Relaxed structures from a DFT study of an O vacancy near the interface of HfO2/SiO2 on Si(001)

They can include metastable forms and reference structures, such as a clean host or a free molecule. Learned potentials proposed many of the starting structures, and made any amorphous part.

A periodic cell (H4Hf33O129Si122, charge -1, net moment 1 μB), relaxed in HSE06:
288
Lattice="10.8885 0 0 0 10.8885 0 1.0762 -0.3654 37.9438" pbc="T T T"
O 2.841 2.707 0.144
O 8.302 8.098 0.196
Si 4.018 3.829 0.298
Si 9.448 9.248 0.269
Si 1.583 1.711 0.425
Si 1.987 7.036 0.376
Si 4.08 9.373 0.424
Si 7.185 6.96 0.499
Si 7.491 1.78 0.582
Si 9.154 3.554 0.621
Si 0.222 8.125 1.544
Si 2.805 0.032 1.621
Si 8.461 -0.004 1.713
Si 5.651 2.757 1.661
Si 3.005 5.443 1.715
Si 5.609 8.177 1.739
Si 8.283 5.368 1.798
Si 0.081 2.741 1.85
Si 4.246 1.358 2.979
Si 9.761 6.775 2.993
Si 1.503 9.511 2.998
Si 7.008 9.553 3.041
Si 1.535 4.14 3.063
Si 4.318 6.784 3.122
Si 9.759 1.273 3.188
Si 6.901 4.086 3.157
Si 5.602 0.004 4.378
Si 2.898 2.719 4.367
Si 8.322 2.685 4.431
Si 0.186 5.467 4.433
Si 8.375 8.145 4.357
Si 2.885 8.168 4.379
Si 5.614 5.446 4.528
Si 0.225 10.813 4.488
Si 6.95 1.343 5.772
Si 1.575 1.351 5.775
Si 4.217 4.061 5.79
Si 9.704 4.07 5.765
Si 1.536 6.825 5.772
Si 7.029 6.816 5.79
Si 4.255 9.522 5.755
Si 9.696 9.477 5.785
Si 2.916 -0.002 7.144
Si 8.325 -0.025 7.104
Si 5.599 2.708 7.123
Si 11.07 2.702 7.117
Si 2.875 5.448 7.12
Si 8.357 5.428 7.147
Si 11.053 8.137 7.146
Si 5.635 8.169 7.121
Si 9.681 1.339 8.46
Si 4.275 1.359 8.51
Si 1.526 4.089 8.476
Si 6.963 4.059 8.478
Si 4.264 6.787 8.465
Si 9.701 6.79 8.52
Si 1.524 9.512 8.473
Si 6.989 9.527 8.495
Si 11.013 -0.046 9.813
Si 8.308 2.684 9.831
Si 2.915 2.759 9.828
Si 5.612 5.422 9.837
Si 2.911 8.161 9.808
Si 5.647 0.005 9.855
Si 11.055 5.417 9.855
Si 8.33 8.16 9.868
Si 1.512 1.357 11.062
Si 9.636 4.072 11.171
Si 1.553 6.801 11.161
Si 6.937 6.796 11.2
Si 4.289 9.511 11.164
Si 6.996 1.33 11.269
Si 4.286 4.083 11.255
Si 9.672 9.517 11.261
Si 2.902 0.045 12.392
Si 10.996 2.63 12.411
Si 11.081 8.122 12.537
Si 5.652 2.713 12.64
Si 2.916 5.496 12.561
Si 8.313 5.47 12.553
Si 5.612 8.165 12.588
Si 8.259 -0.09 12.693
Si 1.47 4.037 13.664
Si 1.589 9.571 13.749
Si 4.244 1.278 13.887
Si 9.724 1.287 13.909
Si 9.644 6.869 13.92
Si 6.988 4.146 14.003
Si 4.203 6.897 14.009
Si 6.97 9.347 14.145
Si 2.576 2.494 14.999
Si 10.873 5.213 15.001
Si 8.703 2.974 15.146
Si 0.472 0.148 15.174
Si 5.921 5.893 15.21
Si 3.249 8.763 15.186
Si 5.082 10.354 15.173
Si 8.964 8.642 15.38
O 1.508 1.387 15.526
O 9.811 4.095 15.629
H 0.794 5.806 16.091
O 3.053 3.305 16.336
O 8.194 2.204 16.505
H 5.33 -0.092 16.578
O 5.343 5.613 16.737
O 2.51 8.672 16.69
O 11.275 10.359 16.68
O 8.899 8.052 16.986
Si 1.343 9.4 17.566
Si 2.651 3.41 17.889
O 6.547 3.616 17.884
Si 7.913 2.758 17.987
O 10.117 5.945 18.024
O 1.136 4.009 18.073
Si 5.404 4.736 18.073
Si 9.833 7.532 18.192
O 11.263 8.294 18.254
O 9.286 3.497 18.48
O 3.899 4.273 18.501
O 2.748 1.95 18.567
Si 10.567 4.514 18.63
O 2.062 10.272 18.741
O 7.495 1.572 18.988
O 5.977 5.603 19.32
Si 2.144 0.802 19.51
O 9.065 7.752 19.65
O 0.638 1.307 19.893
O 6.727 10.116 19.984
Si 7.589 0.593 20.248
O 10.765 4.724 20.218
O 9.185 0.303 20.434
Si 6.406 5.207 20.821
O 3.005 0.655 20.869
Si 10.454 1.065 21.044
O 7.849 4.565 21.121
Si 9.234 8 21.234
Hf 6.042 8.823 21.279
O 5.301 4.181 21.455
O 6.391 6.677 21.533
O 7.132 1.232 21.654
O 3.283 5.797 21.681
O 10.37 8.979 21.653
Hf 9.754 4.49 21.814
O 10.078 2.436 21.907
O 4.199 8.264 21.912
O 7.877 8.563 22.045
O 9.362 6.595 22.097
O 1.598 7.749 22.149
O 2.867 3.193 22.194
Si 3.912 4.405 22.21
O 11.107 0.313 22.328
Si 3.053 7.226 22.38
O 5.476 10.272 22.578
Hf 3.162 1.077 22.777
Hf 0.738 9.273 23.134
O 11.303 4.834 23.161
Hf 7.603 6.648 23.329
O 2.639 9.998 23.286
Hf 6.614 0.874 23.527
O 4.921 1.959 23.577
O 1.615 1.854 23.739
O 6.494 5.027 23.845
Hf 10.468 1.576 23.94
O 3.867 4.633 23.865
O 8.438 2.012 24.018
O 8.879 4.89 23.967
O 3.374 7.24 24.054
O 5.911 7.624 24.076
Hf 4.485 9.216 24.12
Hf 1.869 3.862 24.187
Hf 10.447 6.066 24.728
O 11.491 7.861 24.663
O 10.665 10.644 24.732
O 8.747 7.465 24.793
O 6.246 10.181 24.902
Hf 7.53 3.633 25.027
Hf 5.069 5.943 25.006
O 3.74 0.364 25.085
O 11.027 3.089 25.267
O 6.601 1.701 25.536
O 1.395 5.515 25.465
Hf 4.563 2.213 25.712
O 2.74 3.035 25.904
O 5.612 4.032 25.953
Hf 2.182 7.345 26.013
O 3.733 8.803 26.026
O 6.72 6.292 26.349
O 3.775 6.052 26.518
O 8.635 9.789 26.527
O 9.81 6.022 26.61
Hf 6.855 -0.218 26.758
Hf 8.324 7.601 26.787
Hf 10.554 10.455 26.786
O 1.481 0.796 26.863
O 8.009 3.776 26.927
O 1.304 9.145 26.878
Hf 3.048 10.496 26.914
O 9.952 1.479 27.054
Hf 0.957 2.733 27.161
O 4.716 0.927 27.36
O 6.524 8.854 27.571
Hf 6.53 4.936 27.909
O 9.995 7.953 28.029
O 1.965 6.926 28.072
O 7.282 1.16 28.194
O 10.408 3.934 28.209
O 2.257 3.807 28.325
Hf 8.894 2.518 28.39
O 4.924 3.706 28.486
Hf 3.397 5.489 28.498
O 8.048 6.189 28.557
Hf 9.979 5.877 28.748
O 5.234 6.421 28.855
O 2.795 9.738 28.881
O 10.643 10.348 28.869
Hf 0.852 8.53 28.979
Hf 5.611 1.899 29.21
O 0.936 1.886 29.364
O 7.314 3.479 29.421
Hf 5.778 8.359 29.394
O 5.421 10.513 29.665
O 3.742 1.53 29.903
O 11.086 6.952 30.114
Hf 2.369 2.991 30.206
O 9.286 1.887 30.277
O 2.906 5.125 30.38
O 7.386 8.229 30.378
Hf 3.624 10.39 30.533
Hf 10.907 0.5 30.585
O 9.555 4.659 30.765
O 4.43 8.507 30.905
O 0.915 9.373 30.887
O 5.866 2.506 31.254
Hf 7.942 3.254 31.408
O 1.954 0.859 31.607
O 1.077 3.7 31.669
Si 7.726 8.416 31.944
Si 10.596 4.506 31.979
O 3.523 3.402 32.062
O 7.08 4.932 32.091
Hf 11.174 7.877 32.145
O 9.185 7.852 32.19
O 9.892 0.104 32.277
O 2.411 7.228 32.261
O 7.481 9.959 32.325
Si 4.837 2.608 32.519
Hf 2.53 5.202 32.462
O 7.831 1.713 32.631
O 11.256 5.825 32.618
O 3.218 9.851 32.706
O 6.523 7.598 32.762
Si 8.426 0.255 32.93
O 4.253 1.128 32.876
O 4.743 5.967 32.947
Si 2.745 0.484 32.998
Hf 4.067 7.967 32.969
O 9.788 3.601 33.089
Si 6.39 5.95 33.101
O 5.43 3.311 33.861
O 11.18 8.72 33.937
O 1.917 0.785 34.311
O 2.453 5.218 34.418
O 8.273 0.073 34.549
O 7.191 5.843 34.513
Si 9.991 3.438 34.752
O 3.425 7.628 34.819
O 11.514 2.882 35.092
O 9.261 7.454 35.246
O 3.485 2.518 35.333
O 8.796 2.504 35.258
O 9.63 4.907 35.3
Si 5.109 2.782 35.387
Si 2.451 6.465 35.444
Si 10.751 8.136 35.37
O 6.203 1.563 35.509
Si 1.954 1.944 35.458
Si 8.482 6.057 35.489
Si 7.815 1.242 35.566
O 11.831 6.988 35.717
O 5.428 3.776 36.635
O 10.793 9.205 36.616
O 1.861 1.241 36.908
O 2.861 5.891 36.903
O 7.848 5.992 36.976
O 8.144 0.786 37.064
H 10.696 3.597 37.224
H 5.799 9.581 37.154
O 4.071 7.88 37.89

A periodic cell (H8Hf66O259Si244), relaxed in HSE06:
577
Lattice="10.8885 10.8885 0 -10.8885 10.8885 0 1.0762 -0.3654 37.9438" pbc="T T T"
O -2.567 8.109 0.211
O -8.034 13.611 0.157
O 2.855 13.613 0.158
O -2.568 18.999 0.212
Si -1.425 9.261 0.264
Si -6.857 14.733 0.29
Si 4.033 14.735 0.29
Si -1.424 20.15 0.265
Si 1.595 1.724 0.422
Si 2.005 7.049 0.374
Si -6.783 9.388 0.427
Si 4.104 9.387 0.429
Si 1.597 12.614 0.422
Si 2.007 17.939 0.373
Si -3.685 6.97 0.497
Si -3.686 17.859 0.498
Si -1.711 3.57 0.62
Si -3.383 12.68 0.581
Si 7.507 12.681 0.58
Si -1.712 14.458 0.621
Si 0.243 8.143 1.548
Si 0.245 19.032 1.546
Si -8.06 10.939 1.623
Si 2.828 10.94 1.624
Si 3.025 5.457 1.717
Si -5.254 8.191 1.745
Si 5.633 8.19 1.747
Si -2.407 10.899 1.716
Si 8.482 10.9 1.715
Si -5.218 13.665 1.663
Si 5.672 13.666 1.664
Si 3.027 16.347 1.717
Si -2.58 5.383 1.801
Si -2.58 16.271 1.802
Si 0.101 2.759 1.855
Si 0.101 13.648 1.855
Si -1.105 6.791 2.995
Si -9.362 9.532 2.997
Si 1.525 9.532 2.997
Si -3.857 9.567 3.046
Si 7.031 9.569 3.045
Si -6.62 12.264 2.98
Si 4.269 12.265 2.979
Si -1.103 17.68 2.994
Si 1.557 4.156 3.067
Si -6.547 6.8 3.124
Si 4.338 6.798 3.124
Si 1.558 15.046 3.065
Si -1.106 1.29 3.191
Si -3.965 4.108 3.159
Si -1.107 12.178 3.189
Si -3.967 14.994 3.157
Si -2.541 2.707 4.433
Si 0.209 5.486 4.437
Si -7.978 8.189 4.382
Si -2.489 8.16 4.368
Si 2.907 8.189 4.381
Si -5.262 10.912 4.381
Si 5.627 10.914 4.381
Si -7.964 13.625 4.375
Si -2.543 13.594 4.431
Si 2.925 13.627 4.374
Si 0.211 16.375 4.436
Si -2.486 19.051 4.366
Si -5.246 5.469 4.534
Si 5.639 5.465 4.532
Si -10.634 10.834 4.492
Si 0.253 10.834 4.492
Si -1.16 4.09 5.771
Si 4.247 4.079 5.796
Si -3.836 6.836 5.808
Si 1.561 6.845 5.773
Si 7.053 6.834 5.796
Si -6.607 9.542 5.758
Si -1.159 9.495 5.786
Si 4.28 9.543 5.754
Si -3.911 12.249 5.772
Si -9.286 12.259 5.785
Si 1.601 12.259 5.781
Si 6.978 12.253 5.773
Si -1.16 14.978 5.765
Si 4.248 14.971 5.794
Si 1.565 17.733 5.773
Si -1.156 20.384 5.788
Si 0.209 2.728 7.129
Si 2.903 5.471 7.125
Si -5.235 8.194 7.14
Si 5.655 8.19 7.127
Si -2.532 10.882 7.104
Si 8.359 10.886 7.103
Si -5.256 13.614 7.13
Si 0.208 13.616 7.125
Si 5.633 13.621 7.129
Si 2.907 16.361 7.126
Si -2.498 5.447 7.165
Si 0.198 8.159 7.156
Si -7.941 10.905 7.157
Si 2.946 10.906 7.153
Si -2.5 16.335 7.154
Si 0.203 19.046 7.155
Si -1.18 1.361 8.467
Si -3.897 4.081 8.493
Si 1.557 4.117 8.484
Si -6.607 6.81 8.489
Si -1.147 6.81 8.535
Si 4.287 6.808 8.476
Si -9.325 9.528 8.491
Si 1.56 9.529 8.487
Si 7.021 9.548 8.487
Si -3.867 9.553 8.501
Si -1.179 12.245 8.461
Si -6.578 12.269 8.518
Si 4.308 12.272 8.511
Si -3.894 14.967 8.483
Si 1.559 15.004 8.478
Si -1.148 17.694 8.523
Si 2.952 2.788 9.83
Si 5.639 5.441 9.842
Si 2.941 8.179 9.841
Si 0.16 10.869 9.82
Si 11.047 10.866 9.82
Si -2.548 13.587 9.838
Si 8.338 13.591 9.849
Si 2.948 13.674 9.828
Si -5.25 5.448 9.855
Si 0.215 5.449 9.883
Si -7.954 8.18 9.858
Si -2.531 8.179 9.874
Si 8.36 8.177 9.859
Si -5.199 10.922 9.873
Si 5.69 10.919 9.851
Si 0.21 16.333 9.87
Si 1.554 1.382 11.054
Si 1.558 12.266 11.062
Si -1.215 4.095 11.174
Si -3.917 6.822 11.215
Si 1.597 6.822 11.225
Si 6.981 6.811 11.188
Si -6.543 9.534 11.187
Si 4.341 9.542 11.162
Si -1.196 14.958 11.16
Si 1.561 17.713 11.226
Si 4.317 4.107 11.267
Si -1.191 9.54 11.258
Si 9.692 9.536 11.254
Si 7.018 12.237 11.285
Si -3.868 12.262 11.295
Si 4.306 14.998 11.264
Si 0.164 2.668 12.4
Si -7.931 10.975 12.381
Si 2.963 10.97 12.388
Si 0.172 13.542 12.42
Si -2.546 16.333 12.517
Si -2.562 5.467 12.559
Si 2.991 5.521 12.62
Si -5.226 8.185 12.633
Si 0.216 8.176 12.567
Si 5.663 8.185 12.579
Si 5.668 13.62 12.646
Si 2.955 16.411 12.601
Si 0.179 19.059 12.592
Si -2.57 10.849 12.693
Si 8.314 10.827 12.699
Si -5.21 13.646 12.679
Si 1.523 4.051 13.68
Si -9.249 9.621 13.721
Si 1.672 9.595 13.734
Si 1.519 14.94 13.697
Si -1.17 6.823 13.911
Si -6.62 12.202 13.909
Si -1.102 12.205 13.91
Si 4.273 12.202 13.913
Si 9.763 12.234 13.882
Si -1.233 17.685 13.922
Si 6.996 15.022 14.011
Si -3.847 15.063 14.029
Si -6.664 6.937 14.054
Si 4.319 6.926 14.055
Si 6.975 9.419 14.132
Si -3.904 9.484 14.151
Si 2.611 2.522 15.03
Si 0.037 5.186 15.04
Si 0.53 0.225 15.113
Si 0.566 11.07 15.149
Si 2.615 13.411 15.052
Si 0.023 16.077 15.051
Si -2.175 2.978 15.164
Si -7.663 8.794 15.219
Si 3.29 8.767 15.205
Si -5.821 10.405 15.228
Si 5.099 10.396 15.208
Si -2.154 13.855 15.17
Si -5.05 5.778 15.303
Si 6.111 5.993 15.294
Si 7.994 7.62 15.422
Si -2.656 7.848 15.454
O 1.549 1.411 15.585
O -1.055 4.089 15.639
O 1.557 12.288 15.585
O -1.036 14.959 15.668
O -3.837 6.77 15.755
H 0.823 5.81 16.126
H 0.803 16.722 16.13
O 3.067 3.347 16.352
O 3.05 14.215 16.393
O -2.705 13.071 16.494
O 8.179 13.088 16.497
O 0.226 21.187 16.501
O 0.329 10.252 16.551
H -5.54 10.842 16.626
H 5.395 10.822 16.606
O 2.505 8.656 16.674
O 5.116 16.294 16.715
O 2.399 19.578 16.669
O 5.441 5.674 16.767
O -1.976 8.096 16.938
O -2.265 18.735 16.959
Si 1.3 9.366 17.522
Si 1.174 20.297 17.485
O -4.379 14.473 17.846
Si 2.633 3.442 17.905
Si 2.598 14.267 17.944
O 6.506 14.462 17.889
O -0.84 5.929 17.984
Si -3.017 13.61 17.986
Si 7.884 13.621 17.995
O -0.848 16.784 18.004
O 1.112 4.039 18.058
Si 5.415 4.745 18.079
O 1.082 14.874 18.078
Si 5.325 15.538 18.116
O 0.16 19.197 18.104
Si -1.092 7.516 18.18
O 0.345 8.255 18.203
Si -1.221 18.35 18.159
O -1.63 3.482 18.464
O 3.892 4.316 18.485
O -1.648 14.344 18.487
Si -0.36 4.512 18.628
O -9.035 10.326 18.639
O 2.673 12.784 18.554
O -8.187 12.861 18.564
O 3.843 15.081 18.619
Si -0.376 15.37 18.649
O 1.974 10.262 18.688
O -3.453 12.413 18.956
O 7.469 12.415 18.964
O -4.953 5.578 19.294
O 6.007 5.579 19.327
Si -8.843 11.708 19.478
Si 2.07 11.652 19.516
O -1.864 7.761 19.614
O -1.923 18.611 19.628
O 0.563 1.362 19.881
O 0.57 12.161 19.891
O -4.223 10.092 19.968
O 6.683 10.089 19.974
O -0.162 4.739 20.204
Si -3.362 11.455 20.241
Si 7.546 11.451 20.244
O -0.169 15.609 20.22
O -1.766 11.175 20.428
O 9.143 11.172 20.423
Si -4.508 5.2 20.805
O -7.975 11.494 20.82
Si -4.496 16.077 20.844
O 2.936 11.491 20.863
Si -0.492 1.067 21.041
O -3.065 4.547 21.078
Si -0.499 11.932 21.053
O -3.063 15.418 21.134
Si -1.688 8.001 21.212
Si -1.699 18.874 21.217
Hf -4.89 8.811 21.291
Hf 6.006 8.809 21.296
O -5.617 15.054 21.444
O 5.278 15.066 21.445
O -4.511 6.673 21.502
O 6.373 6.664 21.537
O -0.525 8.955 21.602
O -3.82 12.112 21.633
O 7.089 12.103 21.64
O -0.533 19.837 21.584
O 3.253 5.779 21.67
O 3.248 16.665 21.671
Hf -1.172 4.486 21.814
Hf -1.165 15.362 21.838
O -0.862 2.434 21.903
O -6.735 8.244 21.869
O 4.162 8.244 21.887
O -0.85 13.312 21.902
O -3.033 8.574 22.028
O 7.854 8.566 22.046
O -1.573 6.589 22.06
O 1.565 7.724 22.147
O -1.57 17.472 22.078
O 1.561 18.613 22.138
O 2.842 3.169 22.159
Si 3.88 4.386 22.198
O 2.852 14.055 22.179
Si 3.886 15.277 22.201
O 0.163 0.296 22.31
O 0.144 11.176 22.335
Si 3.023 7.207 22.374
Si 3.02 18.097 22.367
O -5.476 10.273 22.57
O 5.426 10.267 22.577
Hf -7.765 11.942 22.737
Hf 3.137 11.942 22.777
O 0.388 4.824 23.146
Hf 0.701 9.25 23.125
Hf 0.695 20.139 23.108
O 0.392 15.713 23.159
Hf -3.312 6.653 23.323
O -8.297 9.983 23.262
O 2.597 9.976 23.28
Hf -3.309 17.535 23.342
Hf 6.583 11.75 23.527
Hf -4.315 11.752 23.519
O -6.014 12.828 23.561
O 4.894 12.838 23.573
O 1.587 1.835 23.711
O 1.582 12.723 23.719
O -4.418 5.029 23.828
O -4.42 15.907 23.834
Hf -0.452 1.559 23.94
O 3.834 4.611 23.852
O -2.035 4.883 23.941
O 3.839 15.51 23.854
O 3.35 7.224 24.045
O -5.009 7.627 24.043
Hf -0.453 12.444 23.953
O -2.484 12.886 24.006
O 8.406 12.887 24.007
O -2.033 15.771 23.962
O 3.348 18.123 24.039
O 5.881 7.62 24.066
Hf -6.45 9.217 24.125
Hf 4.448 9.207 24.127
Hf 1.837 3.844 24.175
Hf 1.844 14.732 24.183
O 0.578 18.734 24.648
Hf -0.466 6.05 24.727
O 0.574 7.843 24.656
O -0.246 10.625 24.736
O 10.637 10.627 24.721
Hf -0.463 16.94 24.737
O -2.162 7.457 24.781
O -2.157 18.348 24.794
O -4.669 10.17 24.888
O 6.219 10.171 24.897
Hf 5.039 5.927 24.997
Hf -3.392 14.509 25.022
Hf 7.5 14.514 25.015
Hf 5.043 16.827 24.991
O -7.178 11.222 25.071
O 3.711 11.237 25.067
O 0.114 3.074 25.253
O 0.117 13.964 25.262
O 1.371 5.497 25.455
O -4.324 12.581 25.518
O 6.575 12.581 25.529
O 1.375 16.389 25.462
Hf -6.363 13.086 25.695
Hf 4.539 13.091 25.709
O 2.706 3.02 25.89
O 2.714 13.908 25.895
O -5.312 14.905 25.938
O 5.585 14.913 25.931
Hf 2.154 7.33 26.011
O -7.181 8.787 26.025
O 3.705 8.789 26.024
Hf 2.156 18.221 26.008
O -4.193 6.286 26.331
O 6.698 6.277 26.335
O 3.75 6.04 26.512
O -2.281 9.781 26.519
O 8.611 9.782 26.523
O 3.754 16.931 26.508
O -1.104 6.012 26.604
O -1.1 16.9 26.614
Hf -2.588 7.595 26.782
Hf 8.3 7.593 26.791
Hf -0.361 10.44 26.79
Hf 10.53 10.445 26.782
Hf -4.064 10.658 26.75
Hf 6.828 10.658 26.757
O 1.457 0.786 26.855
O -2.904 3.769 26.911
O 1.28 9.133 26.873
Hf -7.869 10.482 26.913
Hf 3.019 10.484 26.911
O 1.456 11.674 26.861
O -2.908 14.652 26.917
O 1.278 20.022 26.87
O -0.959 1.471 27.044
O -0.961 12.356 27.046
Hf 0.935 2.724 27.16
Hf 0.935 13.611 27.164
O -6.203 11.808 27.346
O 4.692 11.8 27.349
O -4.385 8.841 27.562
O 6.507 8.838 27.566
Hf -4.38 4.932 27.898
Hf -4.38 15.819 27.905
O -0.914 7.948 28.019
O -0.919 18.832 28.029
O 1.937 6.912 28.066
O 1.942 17.805 28.066
O -0.504 3.928 28.201
O -3.633 12.041 28.179
O 7.259 12.042 28.184
O -0.506 14.811 28.206
O 2.24 3.796 28.32
O 2.238 14.687 28.322
Hf -2.019 13.395 28.384
Hf 8.871 13.4 28.381
Hf 3.377 5.48 28.497
O -2.863 6.187 28.546
O -5.984 14.589 28.484
O 4.908 14.582 28.468
Hf 3.376 16.371 28.493
O -2.865 17.072 28.553
Hf -0.932 5.872 28.745
O -5.673 6.412 28.847
O 5.214 6.415 28.849
Hf -0.933 16.756 28.752
O -8.118 9.728 28.876
O 2.774 9.728 28.874
O -0.266 10.339 28.87
O 10.623 10.341 28.863
Hf 0.832 8.523 28.976
Hf 0.829 19.41 28.975
Hf -5.299 12.782 29.203
Hf 5.592 12.782 29.205
O 0.919 1.88 29.359
Hf -5.122 8.35 29.392
Hf 5.766 8.351 29.395
O 0.92 12.768 29.363
O -3.593 14.362 29.414
O 7.296 14.367 29.411
O -5.489 10.5 29.649
O 5.401 10.501 29.653
O -7.163 12.409 29.901
O 3.727 12.41 29.901
O 0.174 6.949 30.111
O 0.179 17.833 30.113
Hf 2.352 2.984 30.204
Hf 2.354 13.873 30.206
O -1.624 12.765 30.27
O 9.265 12.768 30.267
O 2.886 5.119 30.378
O -3.513 8.231 30.379
O 7.375 8.23 30.381
O 2.894 16.006 30.377
Hf -7.284 10.38 30.526
Hf 3.604 10.38 30.527
Hf 0.003 11.384 30.585
Hf 10.889 11.383 30.58
O -1.345 4.653 30.764
O -1.346 15.54 30.767
O -6.472 8.499 30.901
O 4.414 8.499 30.902
O 0.907 9.368 30.883
O 0.899 20.256 30.881
O -5.034 13.385 31.248
O 5.854 13.39 31.247
Hf -2.962 14.136 31.403
Hf 7.927 14.139 31.401
O 1.939 0.856 31.605
O 1.942 11.746 31.608
O 1.066 3.694 31.671
O 1.066 14.585 31.67
Si -3.172 8.418 31.944
Si 7.716 8.418 31.946
Si -0.302 4.502 31.978
Si -0.303 15.391 31.98
O 3.515 3.4 32.06
O -3.814 4.929 32.095
Hf 0.276 7.873 32.141
O 3.514 14.288 32.063
O -3.816 15.815 32.096
Hf 0.274 18.761 32.141
O -1.713 7.856 32.194
O -1.714 18.742 32.195
O 2.403 7.223 32.262
O -3.418 9.961 32.331
O 7.47 9.96 32.333
O -1.006 10.992 32.28
O 9.881 10.994 32.276
O 2.403 18.112 32.26
Hf 2.521 5.197 32.463
Si -6.061 13.491 32.514
Si 4.829 13.493 32.515
Hf 2.521 16.087 32.461
O 0.358 5.822 32.615
O -3.066 12.605 32.639
O 7.821 12.605 32.635
O 0.358 16.71 32.618
O -7.682 9.849 32.7
O 3.21 9.85 32.703
O -4.374 7.598 32.762
O 6.514 7.597 32.763
Si -2.472 11.145 32.933
Si 8.416 11.146 32.931
O -6.646 12.015 32.879
O 4.246 12.016 32.881
O 4.736 5.964 32.953
Hf -6.828 7.965 32.963
Hf 4.06 7.965 32.965
Si -8.154 11.37 32.995
Si 2.738 11.371 32.997
O 4.737 16.853 32.952
O -1.104 3.6 33.094
Si -4.504 5.95 33.102
Si 6.384 5.948 33.103
O -1.103 14.487 33.096
O 0.294 8.716 33.935
O -5.463 14.195 33.856
O 5.427 14.197 33.856
O 0.294 19.605 33.935
O 1.916 0.787 34.315
O 1.918 11.676 34.316
O 2.444 5.22 34.423
O 2.446 16.109 34.421
O -3.699 5.848 34.516
O -3.699 16.735 34.517
O -2.619 10.964 34.556
O 8.271 10.967 34.554
Si -0.897 3.441 34.752
O 3.421 7.633 34.821
Si -0.897 14.329 34.754
O 3.422 18.523 34.819
O 0.624 2.885 35.102
O 0.626 13.773 35.104
O 3.486 2.523 35.343
O -1.258 4.91 35.306
O -1.627 7.461 35.255
O -2.088 13.395 35.273
O 3.487 13.413 35.344
O 8.799 13.398 35.272
O -1.259 15.797 35.307
O -1.626 18.348 35.256
Si 2.449 6.471 35.442
Si -0.135 8.139 35.368
Si -5.779 13.674 35.383
Si 5.111 13.676 35.383
Si 2.45 17.359 35.441
Si -0.134 19.026 35.368
Si 1.955 1.947 35.456
Si -2.405 6.061 35.486
O -4.683 12.459 35.522
O 6.205 12.46 35.521
Si 1.957 12.837 35.458
Si -2.405 16.949 35.487
Si -3.072 12.134 35.569
Si 7.817 12.136 35.569
O 0.943 6.993 35.731
O 0.944 17.881 35.73
O -0.088 9.215 36.614
O -5.457 14.674 36.631
O 5.433 14.675 36.632
O -0.087 20.102 36.615
O 1.87 1.248 36.914
O 2.87 5.906 36.907
O 1.872 12.137 36.915
O 2.872 16.795 36.906
O -3.032 6.001 36.982
O -3.032 16.89 36.983
O -2.742 11.681 37.073
O 8.147 11.683 37.073
H -0.159 3.628 37.233
H -5.062 9.595 37.16
H 5.824 9.594 37.161
H -0.16 14.515 37.233
O -6.793 7.894 37.9
O 4.093 7.893 37.903
